Relaxed crystal structures

MoRh2Cu (P63/mmc), relaxed in r2SCAN:
{"group": "P6_3/mmc", "cell": {"a": 2.722, "c": 17.196}, "sites": [["Mo", "2a", 0, 0, 0], ["Rh", "4f", "1/3", "2/3", 0.126], ["Cu", "2b", 0, 0, 0.25]]}

MoRh2Cu (Cmcm), relaxed in r2SCAN:
{"group": "Cmcm", "cell": {"a": 5.447, "b": 9.073, "c": 4.402}, "sites": [["Mo", "4c", 0, 0.3289, 0.25], ["Cu", "4c", 0, 0.8443, 0.25], ["Rh", "8g", 0.2506, 0.0947, 0.25]]}

MoRh2Cu (P2/m), relaxed in r2SCAN:
{"group": "P2/m", "cell": {"a": 4.344, "b": 2.73, "c": 91.668, "beta": 90.58}, "sites": [["Rh", "2m", 0.7518, 0, 0.0086], ["Mo", "2n", 0.2537, 0.5, 0.0174], ["Rh", "2n", 0.7574, 0.5, 0.0348], ["Rh", "2m", 0.2592, 0, 0.043], ["Mo", "2m", 0.7628, 0, 0.0604], ["Rh", "2n", 0.2647, 0.5, 0.0692], ["Rh", "2n", 0.7684, 0.5, 0.0864], ["Mo", "2m", 0.2703, 0, 0.0952], ["Rh", "2m", 0.774, 0, 0.1126], ["Rh", "2n", 0.2757, 0.5, 0.1208], ["Mo", "2n", 0.7794, 0.5, 0.1382], ["Rh", "2m", 0.2813, 0, 0.147], ["Rh", "2m", 0.785, 0, 0.1642], ["Mo", "2n", 0.2869, 0.5, 0.173], ["Rh", "2n", 0.7906, 0.5, 0.1904], ["Rh", "2m", 0.2923, 0, 0.1986], ["Mo", "2m", 0.7961, 0, 0.216], ["Rh", "2n", 0.2979, 0.5, 0.2248], ["Rh", "2n", 0.8016, 0.5, 0.242], ["Mo", "2m", 0.3035, 0, 0.2508], ["Rh", "2m", 0.8072, 0, 0.2682], ["Rh", "2n", 0.309, 0.5, 0.2764], ["Mo", "2n", 0.8126, 0.5, 0.2937], ["Rh", "2m", 0.3146, 0, 0.3026], ["Rh", "2m", 0.8183, 0, 0.3198], ["Mo", "2n", 0.3202, 0.5, 0.3286], ["Rh", "2n", 0.824, 0.5, 0.346], ["Rh", "2m", 0.3258, 0, 0.3543], ["Mo", "2m", 0.8291, 0, 0.3712], ["Rh", "2n", 0.331, 0.5, 0.3803], ["Cu", "2n", 0.8275, 0.5, 0.3986], ["Cu", "2m", 0.3216, 0, 0.4032], ["Cu", "2m", 0.7283, 0, 0.4225], ["Cu", "2n", 0.2154, 0.5, 0.4242], ["Cu", "2n", 0.5923, 0.5, 0.445], ["Cu", "2m", 0.0859, 0, 0.4456], ["Cu", "2m", 0.4544, 0, 0.467], ["Cu", "2n", 0.9518, 0.5, 0.4673], ["Cu", "2n", 0.3183, 0.5, 0.489], ["Cu", "2m", 0.817, 0, 0.4891]]}

MoRh2Cu (C2/m), relaxed in r2SCAN:
{"group": "C2/m", "cell": {"a": 14.116, "b": 2.723, "c": 51.191, "beta": 89.96}, "sites": [["Mo", "4i", 0.1118, 0, 0.0214], ["Rh", "4i", 0.4445, 0, 0.0214], ["Rh", "4i", 0.7763, 0, 0.0214], ["Mo", "4i", 0.8879, 0, 0.0642], ["Rh", "4i", 0.5552, 0, 0.0642], ["Rh", "4i", 0.2234, 0, 0.0642], ["Mo", "4i", 0.1116, 0, 0.107], ["Rh", "4i", 0.4443, 0, 0.107], ["Rh", "4i", 0.7761, 0, 0.107], ["Mo", "4i", 0.8876, 0, 0.1499], ["Rh", "4i", 0.555, 0, 0.1499], ["Rh", "4i", 0.2232, 0, 0.1499], ["Mo", "4i", 0.1113, 0, 0.1927], ["Rh", "4i", 0.4442, 0, 0.1927], ["Rh", "4i", 0.776, 0, 0.1927], ["Mo", "4i", 0.8874, 0, 0.2355], ["Rh", "4i", 0.5542, 0, 0.2356], ["Rh", "4i", 0.2229, 0, 0.2354], ["Mo", "4i", 0.1112, 0, 0.278], ["Rh", "4i", 0.443, 0, 0.2786], ["Rh", "4i", 0.7753, 0, 0.2783], ["Mo", "4i", 0.8874, 0, 0.3217], ["Rh", "4i", 0.5535, 0, 0.3208], ["Rh", "4i", 0.2236, 0, 0.3212], ["Mo", "4i", 0.1104, 0, 0.3618], ["Rh", "4i", 0.4461, 0, 0.3641], ["Rh", "4i", 0.7746, 0, 0.3639], ["Cu", "4i", 0.887, 0, 0.4048], ["Cu", "4i", 0.5568, 0, 0.4052], ["Cu", "4i", 0.2217, 0, 0.4051], ["Cu", "4i", -0.0011, 0, 0.443], ["Cu", "4i", 0.3338, 0, 0.4431], ["Cu", "4i", 0.6669, 0, 0.4431], ["Cu", "4i", 0.1108, 0, 0.481], ["Cu", "4i", 0.4445, 0, 0.4811], ["Cu", "4i", 0.778, 0, 0.481]]}

MoRh2Cu (P21/m), relaxed in r2SCAN:
{"group": "P2_1/m", "cell": {"a": 4.345, "b": 2.73, "c": 91.498, "beta": 90.5}, "sites": [["Rh", "2e", 0.2508, 0.25, 0.0041], ["Mo", "2e", 0.754, 0.25, 0.0215], ["Rh", "2e", 0.2556, 0.75, 0.0303], ["Rh", "2e", 0.7588, 0.75, 0.0476], ["Mo", "2e", 0.2604, 0.25, 0.0564], ["Rh", "2e", 0.7636, 0.25, 0.0738], ["Rh", "2e", 0.2651, 0.75, 0.082], ["Mo", "2e", 0.7683, 0.75, 0.0994], ["Rh", "2e", 0.2699, 0.25, 0.1082], ["Rh", "2e", 0.7731, 0.25, 0.1255], ["Mo", "2e", 0.2747, 0.75, 0.1344], ["Rh", "2e", 0.7779, 0.75, 0.1517], ["Rh", "2e", 0.2794, 0.25, 0.16], ["Mo", "2e", 0.7826, 0.25, 0.1774], ["Rh", "2e", 0.2842, 0.75, 0.1862], ["Rh", "2e", 0.7874, 0.75, 0.2035], ["Mo", "2e", 0.289, 0.25, 0.2123], ["Rh", "2e", 0.7921, 0.25, 0.2297], ["Rh", "2e", 0.2937, 0.75, 0.2379], ["Mo", "2e", 0.7968, 0.75, 0.2553], ["Rh", "2e", 0.2984, 0.25, 0.2641], ["Rh", "2e", 0.8016, 0.25, 0.2814], ["Mo", "2e", 0.3032, 0.75, 0.2902], ["Rh", "2e", 0.8063, 0.75, 0.3076], ["Rh", "2e", 0.3078, 0.25, 0.3158], ["Mo", "2e", 0.8111, 0.25, 0.3331], ["Rh", "2e", 0.3128, 0.75, 0.3422], ["Rh", "2e", 0.8158, 0.75, 0.3595], ["Mo", "2e", 0.3171, 0.25, 0.3677], ["Rh", "2e", 0.82, 0.25, 0.3858], ["Cu", "2e", 0.3208, 0.75, 0.3921], ["Cu", "2e", 0.7819, 0.75, 0.4104], ["Cu", "2e", 0.2728, 0.25, 0.4136], ["Cu", "2e", 0.6604, 0.25, 0.4335], ["Cu", "2e", 0.1492, 0.75, 0.4348], ["Cu", "2e", 0.5227, 0.75, 0.4559], ["Cu", "2e", 0.0179, 0.25, 0.4564], ["Cu", "2e", 0.3866, 0.25, 0.4779], ["Cu", "2e", 0.8845, 0.75, 0.4782], ["Cu", "2e", 0.2508, 0.75, 0.4999]]}

MoRh2Cu (I4/mmm), relaxed in r2SCAN:
{"group": "I4/mmm", "cell": {"a": 3.867, "c": 7.277}, "sites": [["Mo", "2a", 0, 0, 0], ["Cu", "2b", 0, 0, 0.5], ["Rh", "4d", 0, 0.5, 0.25]]}

MoRu2Cu (Fm-3m), relaxed in r2SCAN:
{"group": "Fm-3m", "cell": {"a": 6.026}, "sites": [["Mo", "4a", 0, 0, 0], ["Ru", "8c", 0.25, 0.25, 0.25], ["Cu", "4b", 0.5, 0.5, 0.5]]}

MoRu2Cu (Cmcm), relaxed in r2SCAN:
{"group": "Cmcm", "cell": {"a": 5.495, "b": 9.072, "c": 4.334}, "sites": [["Mo", "4c", 0, 0.3401, 0.25], ["Cu", "4c", 0, 0.8368, 0.25], ["Ru", "8g", 0.2422, 0.0898, 0.25]]}

MoRh2Cu (I-4m2), relaxed in r2SCAN:
{"group": "I-4m2", "cell": {"a": 3.688, "c": 7.996}, "sites": [["Mo", "2a", 0, 0, 0], ["Rh", "2b", 0, 0, 0.5], ["Rh", "2c", 0, 0.5, 0.25], ["Cu", "2d", 0, 0.5, 0.75]]}

MoRh2Cu (Pmc21), relaxed in r2SCAN:
{"group": "Pmc2_1", "cell": {"a": 4.318, "b": 53.704, "c": 4.71}, "sites": [["Mo", "2a", 0, 0.0146, 0.8333], ["Rh", "2b", 0.5, 0.0123, 0.1636], ["Rh", "2a", 0, 0.0376, 0.3364], ["Rh", "2b", 0.5, 0.0397, 0.6701], ["Rh", "2a", 0, 0.0651, 0.843], ["Mo", "2b", 0.5, 0.0628, 0.1732], ["Rh", "2a", 0, 0.0896, 0.3429], ["Mo", "2b", 0.5, 0.0919, 0.6732], ["Rh", "2a", 0, 0.1171, 0.8363], ["Rh", "2b", 0.5, 0.115, 0.1702], ["Mo", "2a", 0, 0.1402, 0.3332], ["Rh", "2b", 0.5, 0.1424, 0.6637], ["Mo", "2a", 0, 0.1693, 0.8332], ["Rh", "2b", 0.5, 0.167, 0.1637], ["Rh", "2a", 0, 0.1924, 0.3364], ["Rh", "2b", 0.5, 0.1944, 0.6701], ["Rh", "2a", 0, 0.2198, 0.8427], ["Mo", "2b", 0.5, 0.2175, 0.173], ["Rh", "2a", 0, 0.2443, 0.3429], ["Mo", "2b", 0.5, 0.2467, 0.6732], ["Rh", "2a", 0, 0.2718, 0.8367], ["Rh", "2b", 0.5, 0.2696, 0.1701], ["Mo", "2a", 0, 0.2947, 0.333], ["Rh", "2b", 0.5, 0.2972, 0.664], ["Mo", "2a", 0, 0.3243, 0.8312], ["Rh", "2b", 0.5, 0.3215, 0.1629], ["Rh", "2a", 0, 0.3467, 0.3384], ["Rh", "2b", 0.5, 0.3493, 0.6676], ["Rh", "2a", 0, 0.3751, 0.8542], ["Mo", "2b", 0.5, 0.3711, 0.1602], ["Cu", "2a", 0, 0.3973, 0.3537], ["Cu", "2b", 0.5, 0.3981, 0.6541], ["Cu", "2a", 0, 0.422, 0.8433], ["Cu", "2b", 0.5, 0.42, 0.1566], ["Cu", "2a", 0, 0.443, 0.3415], ["Cu", "2b", 0.5, 0.4434, 0.6485], ["Cu", "2a", 0, 0.4668, 0.8385], ["Cu", "2b", 0.5, 0.4657, 0.1448], ["Cu", "2a", 0, 0.4882, 0.3375], ["Cu", "2b", 0.5, 0.4888, 0.6446]]}

MoRh2Cu (P21/m), relaxed in r2SCAN:
{"group": "P2_1/m", "cell": {"a": 5.443, "b": 4.319, "c": 23.321, "beta": 96.64}, "sites": [["Mo", "2e", 0.067, 0.25, 0.1384], ["Mo", "2e", 0.1719, 0.25, 0.3419], ["Mo", "2e", 0.3631, 0.25, 0.724], ["Mo", "2e", 0.5735, 0.25, 0.1372], ["Mo", "2e", 0.7659, 0.25, 0.0314], ["Rh", "2e", 0.0664, 0.25, 0.6265], ["Rh", "2e", 0.1665, 0.25, 0.8259], ["Rh", "2e", 0.2669, 0.25, 0.0342], ["Rh", "2e", 0.371, 0.25, 0.2428], ["Rh", "2e", 0.4654, 0.25, 0.9312], ["Rh", "2e", 0.5608, 0.25, 0.6265], ["Rh", "2e", 0.6618, 0.25, 0.8276], ["Rh", "2e", 0.8623, 0.25, 0.7264], ["Rh", "2e", 0.8717, 0.25, 0.2439], ["Rh", "2e", 0.9674, 0.25, 0.9313], ["Cu", "2e", 0.2658, 0.25, 0.531], ["Cu", "2e", 0.4749, 0.25, 0.4415], ["Cu", "2e", 0.6732, 0.25, 0.3458], ["Cu", "2e", 0.766, 0.25, 0.5313], ["Cu", "2e", 0.9676, 0.25, 0.4415]]}

MoRh2Cu (P4/mmm), relaxed in r2SCAN:
{"group": "P4/mmm", "cell": {"a": 3.9, "c": 3.586}, "sites": [["Mo", "1a", 0, 0, 0], ["Cu", "1c", 0.5, 0.5, 0], ["Rh", "2e", 0, 0.5, 0.5]]}

MoRu2Cu (P4/mmm), relaxed in r2SCAN:
{"group": "P4/mmm", "cell": {"a": 3.905, "c": 3.563}, "sites": [["Mo", "1a", 0, 0, 0], ["Cu", "1c", 0.5, 0.5, 0], ["Ru", "2e", 0, 0.5, 0.5]]}
